Relaxed crystal structures

Ca26CuS27 (I4/mmm), relaxed in r2SCAN:
{"group": "I4/mmm", "cell": {"a": 12.006, "c": 17.119}, "sites": [["Cu", "2a", 0, 0, 0], ["Ca", "8i", 0.3305, 0, 0], ["Ca", "8h", 0.3319, 0.3319, 0], ["Ca", "4e", 0, 0, 0.3349], ["Ca", "16n", 0, 0.3335, 0.3333], ["Ca", "16m", 0.1638, 0.1638, 0.167], ["S", "2b", 0, 0, 0.5], ["S", "8j", 0.1664, 0.5, 0], ["S", "8h", 0.1517, 0.1517, 0], ["S", "4e", 0, 0, 0.1723], ["S", "16n", 0, 0.3333, 0.1666], ["S", "16m", 0.3317, 0.3317, 0.1649]]}

Ca26AgS27 (I4/mmm), relaxed in r2SCAN:
{"group": "I4/mmm", "cell": {"a": 12.034, "c": 17.136}, "sites": [["Ag", "2a", 0, 0, 0], ["Ca", "8i", 0.3316, 0, 0], ["Ca", "8h", 0.3327, 0.3327, 0], ["Ca", "4e", 0, 0, 0.3349], ["Ca", "16n", 0, 0.3334, 0.3333], ["Ca", "16m", 0.1643, 0.1643, 0.1673], ["S", "2b", 0, 0, 0.5], ["S", "8j", 0.1665, 0.5, 0], ["S", "8h", 0.1595, 0.1595, 0], ["S", "4e", 0, 0, 0.1731], ["S", "16n", 0, 0.3333, 0.1666], ["S", "16m", 0.332, 0.332, 0.1653]]}

Ca26CrS27 (I4/mmm), relaxed in r2SCAN:
{"group": "I4/mmm", "cell": {"a": 12.016, "c": 17.105}, "sites": [["Cr", "2a", 0, 0, 0], ["Ca", "8i", 0.3311, 0, 0], ["Ca", "8h", 0.3318, 0.3318, 0], ["Ca", "4e", 0, 0, 0.3345], ["Ca", "16n", 0, 0.3335, 0.3333], ["Ca", "16m", 0.1644, 0.1644, 0.1669], ["S", "2b", 0, 0, 0.5], ["S", "8j", 0.1664, 0.5, 0], ["S", "8h", 0.1548, 0.1548, 0], ["S", "4e", 0, 0, 0.1701], ["S", "16n", 0, 0.3333, 0.1666], ["S", "16m", 0.3321, 0.3321, 0.1654]]}

Ca26PdS27 (I4/mmm), relaxed in r2SCAN:
{"group": "I4/mmm", "cell": {"a": 11.989, "c": 17.214}, "sites": [["Pd", "2a", 0, 0, 0], ["Ca", "8i", 0.3302, 0, 0], ["Ca", "8h", 0.3317, 0.3317, 0], ["Ca", "4e", 0, 0, 0.338], ["Ca", "16n", 0, 0.3335, 0.3333], ["Ca", "16m", 0.1626, 0.1626, 0.1679], ["S", "2b", 0, 0, 0.5], ["S", "8j", 0.1663, 0.5, 0], ["S", "8h", 0.1483, 0.1483, 0], ["S", "4e", 0, 0, 0.1812], ["S", "16n", 0, 0.3332, 0.1666], ["S", "16m", 0.3307, 0.3307, 0.1637]]}

Ca26TeS27 (I4/mmm), relaxed in r2SCAN:
{"group": "I4/mmm", "cell": {"a": 12.028, "c": 17.411}, "sites": [["Te", "2a", 0, 0, 0], ["Ca", "8i", 0.3341, 0, 0], ["Ca", "8h", 0.3319, 0.3319, 0], ["Ca", "4e", 0, 0, 0.3427], ["Ca", "16n", 0, 0.333, 0.3334], ["Ca", "16m", 0.1627, 0.1627, 0.1702], ["S", "2b", 0, 0, 0.5], ["S", "8j", 0.1664, 0.5, 0], ["S", "8h", 0.1604, 0.1604, 0], ["S", "4e", 0, 0, 0.1926], ["S", "16n", 0, 0.3331, 0.1664], ["S", "16m", 0.3301, 0.3301, 0.1632]]}

Ca26BiS27 (I4/mmm), relaxed in r2SCAN:
{"group": "I4/mmm", "cell": {"a": 12.071, "c": 17.279}, "sites": [["Bi", "2a", 0, 0, 0], ["Ca", "8i", 0.3343, 0, 0], ["Ca", "8h", 0.333, 0.333, 0], ["Ca", "4e", 0, 0, 0.3393], ["Ca", "16n", 0, 0.333, 0.3334], ["Ca", "16m", 0.1649, 0.1649, 0.1687], ["S", "2b", 0, 0, 0.5], ["S", "8j", 0.1666, 0.5, 0], ["S", "8h", 0.1665, 0.1665, 0], ["S", "4e", 0, 0, 0.1842], ["S", "16n", 0, 0.3331, 0.1665], ["S", "16m", 0.3317, 0.3317, 0.1649]]}

Ca26PoS27 (I4/mmm), relaxed in r2SCAN:
{"group": "I4/mmm", "cell": {"a": 12.041, "c": 17.425}, "sites": [["Po", "2a", 0, 0, 0], ["Ca", "8i", 0.3347, 0, 0], ["Ca", "8h", 0.3323, 0.3323, 0], ["Ca", "4e", 0, 0, 0.343], ["Ca", "16n", 0, 0.3329, 0.3334], ["Ca", "16m", 0.163, 0.163, 0.1702], ["S", "2b", 0, 0, 0.5], ["S", "8j", 0.1664, 0.5, 0], ["S", "8h", 0.1633, 0.1633, 0], ["S", "4e", 0, 0, 0.1934], ["S", "16n", 0, 0.333, 0.1664], ["S", "16m", 0.3303, 0.3303, 0.1633]]}

Ca26HgS27 (Fm-3m), relaxed in r2SCAN:
{"group": "Fm-3m", "cell": {"a": 17.074}, "sites": [["Ca", "24e", 0.3335, 0, 0], ["Ca", "32f", 0.3333, 0.3333, 0.3333], ["Ca", "48h", 0, 0.1662, 0.1662], ["Hg", "4a", 0, 0, 0], ["S", "4b", 0.5, 0.5, 0.5], ["S", "24e", 0.1662, 0, 0], ["S", "32f", 0.1666, 0.1666, 0.1666], ["S", "48i", 0.5, 0.1667, 0.1667]]}

Ca18CrS19 (P-1), relaxed in r2SCAN:
{"group": "P-1", "cell": {"a": 10.599, "b": 10.58, "c": 10.635, "alpha": 110.54, "beta": 111.22, "gamma": 111.01}, "sites": [["Cr", "1a", 0, 0, 0], ["Ca", "2i", 0.5757, 0.0522, 0.3664], ["Ca", "2i", 0.156, 0.1015, 0.7365], ["Ca", "2i", 0.7401, 0.1578, 0.1072], ["Ca", "2i", 0.3119, 0.2102, 0.4713], ["Ca", "2i", 0.895, 0.2611, 0.8424], ["Ca", "2i", 0.4711, 0.3139, 0.2087], ["Ca", "2i", 0.0527, 0.3688, 0.5798], ["Ca", "2i", 0.6334, 0.4239, 0.9471], ["Ca", "2i", 0.2082, 0.4699, 0.3152], ["S", "2i", 0.2692, 0.0247, 0.1712], ["S", "2i", 0.8668, 0.0788, 0.5522], ["S", "2i", 0.4503, 0.1326, 0.921], ["S", "2i", 0.0265, 0.1872, 0.294], ["S", "2i", 0.605, 0.2371, 0.6573], ["S", "2i", 0.1714, 0.2691, 0.0243], ["S", "2i", 0.7606, 0.3405, 0.3936], ["S", "2i", 0.3434, 0.3955, 0.7659], ["S", "2i", 0.9207, 0.4482, 0.1301], ["S", "1h", 0.5, 0.5, 0.5]]}

Ca19CrS20 (Aem2), relaxed in r2SCAN:
{"group": "Aem2", "cell": {"a": 20.071, "b": 11.315, "c": 16.057}, "sites": [["Cr", "4c", 0.7998, 0.25, 0], ["Ca", "4c", 0.0016, 0.25, 0.2537], ["Ca", "4c", 0.9986, 0.25, 0.0041], ["Ca", "4c", 0.802, 0.25, 0.2489], ["Ca", "4c", 0.7986, 0.25, 0.7521], ["Ca", "4c", 0.8005, 0.25, 0.5005], ["Ca", "4c", 0.6014, 0.25, 0.9967], ["Ca", "4c", 0.6019, 0.25, 0.2474], ["Ca", "4c", 0.5998, 0.25, 0.7477], ["Ca", "4c", 0.6, 0.25, 0.498], ["Ca", "8d", 0.9, 0.0031, 0.1264], ["Ca", "8d", 0.7005, 0.0029, 0.8746], ["Ca", "8d", 0.8994, 0.0012, 0.8775], ["Ca", "8d", 0.7011, 0.0014, 0.1233], ["Ca", "4b", 0.5, 0, 0.123], ["Ca", "4b", 0.5, 0, 0.3728], ["S", "4c", 0.9028, 0.25, 0.1296], ["S", "4c", 0.6984, 0.25, 0.8724], ["S", "4c", 0.8922, 0.25, 0.886], ["S", "4c", 0.708, 0.25, 0.1149], ["S", "4c", 0.9007, 0.25, 0.3783], ["S", "4c", 0.8988, 0.25, 0.6271], ["S", "4c", 0.7016, 0.25, 0.3741], ["S", "4c", 0.7006, 0.25, 0.6227], ["S", "4c", 0.5013, 0.25, 0.1229], ["S", "4c", 0.5009, 0.25, 0.3721], ["S", "8d", 0.8002, 0.0154, 0.0005], ["S", "8d", 0.8002, 0.0001, 0.2505], ["S", "8d", 0.6001, -0.0001, -0.0015], ["S", "8d", 0.6007, 0.0013, 0.2477], ["S", "4a", 0, 0, 0.0018], ["S", "4a", 0, 0, 0.2536]]}

Ca26AuS27 (I4/mmm), relaxed in r2SCAN:
{"group": "I4/mmm", "cell": {"a": 12.018, "c": 17.185}, "sites": [["Au", "2a", 0, 0, 0], ["Ca", "8i", 0.3316, 0, 0], ["Ca", "8h", 0.3322, 0.3322, 0], ["Ca", "4e", 0, 0, 0.3369], ["Ca", "16n", 0, 0.3334, 0.3333], ["Ca", "16m", 0.1636, 0.1636, 0.1677], ["S", "2b", 0, 0, 0.5], ["S", "8j", 0.1664, 0.5, 0], ["S", "8h", 0.1558, 0.1558, 0], ["S", "4e", 0, 0, 0.1781], ["S", "16n", 0, 0.3332, 0.1666], ["S", "16m", 0.3314, 0.3314, 0.1646]]}

Ca19CrS20 (P21), relaxed in r2SCAN:
{"group": "P2_1", "cell": {"a": 9.82, "b": 16.06, "c": 13.306, "beta": 119.7}, "sites": [["Cr", "2a", 0.7997, 0, 0.2003], ["Ca", "2a", 0.0023, 0.2525, 0.9979], ["Ca", "2a", 0.9986, 0.0027, 0.0013], ["Ca", "2a", 0.8023, 0.2489, 0.1978], ["Ca", "2a", 0.7979, 0.7519, 0.2023], ["Ca", "2a", 0.7969, 0.5003, 0.1975], ["Ca", "2a", 0.6014, 0.9982, 0.3987], ["Ca", "2a", 0.6014, 0.2486, 0.3976], ["Ca", "2a", 0.5982, 0.7496, 0.4009], ["Ca", "2a", 0.6033, 0.4997, 0.4023], ["Ca", "2a", 0.9997, 0.1241, 0.4979], ["Ca", "2a", 0.9959, 0.875, 0.4984], ["Ca", "2a", 0.1961, 0.1251, 0.2963], ["Ca", "2a", 0.2006, 0.3754, 0.2993], ["Ca", "2a", 0.1995, 0.625, 0.3008], ["Ca", "2a", 0.1968, 0.8761, 0.3], ["Ca", "2a", 0.4034, 0.1247, 0.1001], ["Ca", "2a", 0.3999, 0.3765, 0.0977], ["Ca", "2a", 0.3953, 0.6256, 0.0979], ["Ca", "2a", 0.4033, 0.8756, 0.1032], ["S", "2a", 0.9027, 0.1288, 0.0969], ["S", "2a", 0.6983, 0.8732, 0.3022], ["S", "2a", 0.892, 0.8848, 0.1078], ["S", "2a", 0.7078, 0.1163, 0.2926], ["S", "2a", 0.8997, 0.377, 0.0976], ["S", "2a", 0.897, 0.6266, 0.1007], ["S", "2a", 0.7014, 0.3749, 0.2993], ["S", "2a", 0.6985, 0.6236, 0.3003], ["S", "2a", 0.4992, 0.1239, 0.4971], ["S", "2a", 0.5031, 0.3746, 0.4991], ["S", "2a", 0.079, 0.0001, 0.3861], ["S", "2a", 0.101, 0.2499, 0.3991], ["S", "2a", 0.0983, 0.5, 0.3988], ["S", "2a", 0.1005, 0.7494, 0.4024], ["S", "2a", 0.3001, 0.0004, 0.2], ["S", "2a", 0.3022, 0.2509, 0.1983], ["S", "2a", 0.3017, 0.5004, 0.2012], ["S", "2a", 0.2969, 0.7509, 0.2009], ["S", "2a", 0.521, 0.0006, 0.0139], ["S", "2a", 0.5008, 0.2506, -0.0007]]}
